Relaxed structures: P63/mmc Hf(0001) on Pn-3m Ag2O(110)

11 cells of Hf(0001) on 3 of Ag2O(110), with [5-4-10] along [1-11]; the film is strained by +2.4% and −4.0% in the plane and +0.0% along its normal. The learned potential PET-MAD placed the film on the substrate, for up to three pairs of terminations. DFT then relaxed up to 6 Å on each side of the interface, with the rest of the substrate held and the rest of the film rigid, and the same atoms of each slab alone.

The interface (Ag84Hf55O42), relaxed in r2SCAN+rVV10:
181
Lattice="4.7286 6.6872 0 -9.4571 6.6872 0 0 0 48" pbc="T T F"
Ag -7.308 6.701 7.393
Ag -2.579 6.701 7.393
Ag 2.149 6.701 7.393
O -2.198 3.36 8.149
O -9.364 6.704 8.062
O -4.635 6.704 8.062
O 0.094 6.704 8.062
O -6.927 10.047 8.149
O -2.198 10.047 8.149
Ag -0.881 1.828 8.338
Ag -5.596 4.883 8.326
Ag -0.867 4.883 8.326
Ag -5.609 8.515 8.338
Ag -0.881 8.515 8.338
Ag -5.596 11.57 8.326
Ag -3.379 3.36 9.808
Ag 1.35 3.36 9.808
Ag -3.379 10.047 9.808
Ag -8.45 6.694 9.973
Ag -3.721 6.694 9.973
Ag 1.008 6.694 9.973
Ag -1.135 1.687 11.51
O -4.643 3.356 11.455
O 0.085 3.356 11.455
Ag -5.866 5.024 11.517
Ag -1.137 5.024 11.517
O -7.077 6.7 11.539
O -2.348 6.7 11.539
O 2.38 6.7 11.539
Ag -5.864 8.374 11.51
Ag -1.135 8.374 11.51
O -4.643 10.043 11.455
Ag -5.866 11.711 11.517
Ag -3.546 3.344 13.192
Ag 1.182 3.344 13.192
Ag -8.275 6.687 13.192
Ag -3.546 6.687 13.192
Ag 1.182 6.687 13.192
Ag -3.546 10.031 13.192
O 0 0 14.863
Ag -1.182 1.672 14.863
O -2.364 3.344 14.863
O 2.364 3.344 14.863
Ag -5.911 5.015 14.863
Ag -1.182 5.015 14.863
Ag 3.546 5.015 14.863
O -4.729 6.687 14.863
O 0 6.687 14.863
Ag -5.911 8.359 14.863
Ag -1.182 8.359 14.863
O -2.364 10.031 14.863
Ag -3.546 3.344 16.535
Ag 1.182 3.344 16.535
Ag -8.275 6.687 16.535
Ag -3.546 6.687 16.535
Ag 1.182 6.687 16.535
Ag -3.546 10.031 16.535
Ag -1.182 1.672 18.207
O -4.729 3.344 18.207
O 0 3.344 18.207
Ag -5.911 5.015 18.207
Ag -1.182 5.015 18.207
Ag 3.546 5.015 18.207
O -7.093 6.687 18.207
O -2.364 6.687 18.207
O 2.364 6.687 18.207
Ag -5.911 8.359 18.207
Ag -1.182 8.359 18.207
O -4.729 10.031 18.207
Ag -3.546 3.344 19.879
Ag 1.182 3.344 19.879
Ag -8.275 6.687 19.879
Ag -3.546 6.687 19.879
Ag 1.182 6.687 19.879
Ag -3.546 10.031 19.879
O 0 0 21.551
Ag -1.182 1.672 21.551
O -2.364 3.344 21.551
O 2.364 3.344 21.551
Ag -5.911 5.015 21.551
Ag -1.182 5.015 21.551
Ag 3.546 5.015 21.551
O -4.729 6.687 21.551
O 0 6.687 21.551
Ag -5.911 8.359 21.551
Ag -1.182 8.359 21.551
O -2.364 10.031 21.551
Ag -3.546 3.344 23.222
Ag 1.182 3.344 23.222
Ag -8.275 6.687 23.222
Ag -3.546 6.687 23.222
Ag 1.182 6.687 23.222
Ag -3.546 10.031 23.222
Ag -1.289 1.558 24.48
O -0.392 3.421 24.509
Ag -1.39 5.237 24.594
Ag -5.966 8.164 24.563
Ag -1.181 8.675 24.826
Ag -5.787 11.552 24.793
O 2.359 6.493 24.903
O -2.443 7.007 24.943
O -4.638 9.789 24.935
O -7.309 6.579 25.026
O -4.472 3.512 25.071
Ag -5.903 5.044 25.098
Ag 1.055 4.237 26.003
Ag -3.97 6.961 26.4
Ag 0.667 7.182 26.355
Ag -2.634 3.201 26.472
Ag -8.326 8 26.452
Ag -3.124 10.023 26.561
Ag -6.165 9.678 27.027
Ag 3.317 7.383 27.174
Ag -1.29 5.611 27.458
O -5.685 7.374 27.602
Ag -0.628 9.313 27.678
Ag -4.666 11.747 28.14
Ag -0.272 3.193 28.182
Ag 2.005 5.201 28.308
Ag -3.736 4.827 28.432
Ag -6.61 5.032 28.353
O -3.417 8.002 29.35
Hf -5.393 7.601 29.475
O 0.38 0.636 29.639
O -0.675 6.769 29.612
O 1.94 8.567 29.57
O -6.702 9.119 29.636
Hf 3.182 7.16 30.297
Hf -2.973 9.668 30.42
Hf -2.475 6.604 30.534
Hf 0.173 8.389 30.495
Hf -2.109 3.535 30.623
Hf 0.409 5.316 30.648
Hf 1.015 2.28 30.659
Hf -8.106 5.905 30.735
Hf -5.949 10.721 30.661
Hf -5.181 4.695 30.851
Hf 1.317 7.032 33.045
Hf -1.712 8.288 33.031
Hf -0.879 2.157 33.09
Hf -3.823 3.356 33.136
Hf -1.316 5.234 33.103
Hf -4.285 6.465 33.1
Hf -7.251 7.626 33.107
Hf -4.672 9.453 33.093
Hf -5.178 12.523 33.118
Hf 1.728 3.971 33.151
Hf -2.227 11.257 33.202
Hf 0.924 2.305 35.623
Hf -2.085 3.521 35.623
Hf -5.094 4.737 35.623
Hf 0.494 5.344 35.623
Hf -8.103 5.952 35.623
Hf -2.515 6.56 35.623
Hf 3.074 7.168 35.623
Hf -5.524 7.776 35.623
Hf 0.064 8.384 35.623
Hf -2.945 9.6 35.623
Hf -5.954 10.816 35.623
Hf -0.837 2.144 38.187
Hf -3.846 3.36 38.187
Hf 1.742 3.968 38.187
Hf -1.267 5.184 38.187
Hf -4.276 6.4 38.187
Hf 1.312 7.008 38.187
Hf -7.285 7.615 38.187
Hf -1.697 8.223 38.187
Hf -4.706 9.439 38.187
Hf -2.127 11.263 38.187
Hf -5.136 12.479 38.187
Hf 0.966 2.304 40.609
Hf -2.043 3.52 40.609
Hf -5.052 4.736 40.609
Hf 0.536 5.344 40.609
Hf -8.061 5.952 40.609
Hf -2.473 6.559 40.609
Hf 3.115 7.168 40.609
Hf -5.482 7.775 40.609
Hf 0.106 8.383 40.609
Hf -2.903 9.599 40.609
Hf -5.912 10.815 40.609

The strained slab of P63/mmc Hf(0001) alone (Hf55), relaxed in r2SCAN+rVV10:
55
Lattice="4.7286 6.6872 0 -9.4571 6.6872 0 0 0 23.04" pbc="T T F"
Hf 0.925 2.316 6.575
Hf -2.084 3.532 6.575
Hf -5.095 4.748 6.576
Hf 0.495 5.356 6.575
Hf -8.102 5.963 6.575
Hf -2.515 6.572 6.576
Hf 3.073 7.18 6.575
Hf -5.524 7.787 6.574
Hf 0.065 8.395 6.574
Hf -2.943 9.611 6.575
Hf -5.954 10.827 6.576
Hf -0.851 2.154 8.954
Hf -3.86 3.37 8.953
Hf 1.727 3.978 8.954
Hf -1.282 5.194 8.954
Hf -4.29 6.41 8.954
Hf 1.298 7.018 8.954
Hf -7.299 7.625 8.954
Hf -1.71 8.233 8.954
Hf -4.72 9.448 8.954
Hf -2.142 11.273 8.955
Hf -5.15 12.489 8.953
Hf 0.91 2.299 11.518
Hf -2.1 3.515 11.518
Hf -5.109 4.731 11.518
Hf 0.48 5.339 11.518
Hf -8.118 5.947 11.518
Hf -2.53 6.555 11.518
Hf 3.059 7.163 11.518
Hf -5.539 7.771 11.518
Hf 0.05 8.379 11.518
Hf -2.959 9.594 11.518
Hf -5.968 10.81 11.518
Hf -0.852 2.139 14.082
Hf -3.861 3.354 14.082
Hf 1.728 3.962 14.082
Hf -1.282 5.178 14.082
Hf -4.291 6.394 14.082
Hf 1.298 7.002 14.082
Hf -7.3 7.61 14.082
Hf -1.711 8.218 14.082
Hf -4.721 9.434 14.082
Hf -2.141 11.258 14.082
Hf -5.15 12.473 14.082
Hf 0.951 2.299 16.504
Hf -2.058 3.514 16.504
Hf -5.067 4.73 16.504
Hf 0.521 5.338 16.504
Hf -8.076 5.946 16.504
Hf -2.488 6.554 16.504
Hf 3.101 7.162 16.504
Hf -5.497 7.77 16.504
Hf 0.092 8.378 16.504
Hf -2.918 9.594 16.504
Hf -5.927 10.809 16.504
